Relaxed structures: Fm-3m LiBr(100) on P4/nmm ThOS(001)

1 cell of LiBr(100) on 1 of ThOS(001), with [01-1] along [100]; the film is strained by +3.1% and +3.1% in the plane and −1.7% along its normal. The learned potential PET-MAD placed the film on the substrate, for up to three pairs of terminations. DFT then relaxed up to 6 Å on each side of the interface, with the rest of the substrate held and the rest of the film rigid, and the same atoms of each slab alone.

The interface (7 Br, 7 Li, 8 O, 8 S and 8 Th atoms), relaxed in r2SCAN+rVV10:
38
Lattice="3.9669 0 0 0 3.9669 0 0 0 57.6" pbc="T T F"
S 1.977 0.003 7.067
Th 3.966 1.981 8.197
O 0.002 0 9.527
O 1.986 1.984 9.528
Th 1.984 0.002 10.868
S 0 1.983 11.954
S 1.983 0 13.831
Th 0 1.983 14.918
O 0 0 16.269
O 1.983 1.983 16.269
Th 1.983 0 17.62
S 0 1.983 18.707
S 1.983 0 20.584
Th 0 1.983 21.671
O 0 0 23.022
O 1.983 1.983 23.022
Th 1.983 0 24.373
S 0 1.983 25.46
S 1.983 0 27.337
Th 0 1.985 28.424
O 0 0.002 29.767
O 1.984 1.985 29.767
Th 1.983 0.002 31.119
S 0 1.986 32.186
Br 1.983 0.005 34.513
Li 0 2.002 34.596
Li 1.99 0.021 37.2
Br 3.966 1.992 37.22
Br 1.983 0.013 39.878
Li 0 1.997 39.878
Li 1.983 0.013 42.552
Br 0 1.997 42.552
Br 1.983 0.013 45.225
Li 0 1.997 45.225
Li 1.998 0.023 47.939
Br 3.966 1.993 47.859
Li 0.004 2 50.394
Br 1.986 0.009 50.609

The strained slab of Fm-3m LiBr(100) alone (7 Br and 7 Li atoms), relaxed in r2SCAN+rVV10:
14
Lattice="3.9669 0 0 0 3.9669 0 0 0 30.24" pbc="T T F"
Br 1.984 0.017 7.063
Li 0 2.003 7.279
Li 1.983 0.022 9.733
Br 0.001 2.002 9.813
Br 1.983 0.021 12.446
Li 0 2.005 12.446
Li 1.983 0.021 15.12
Br 0 2.005 15.12
Br 1.983 0.021 17.793
Li 0 2.005 17.793
Br 3.965 2.001 20.427
Li 1.997 0.031 20.507
Li 0.003 2.008 22.961
Br 1.986 0.017 23.177
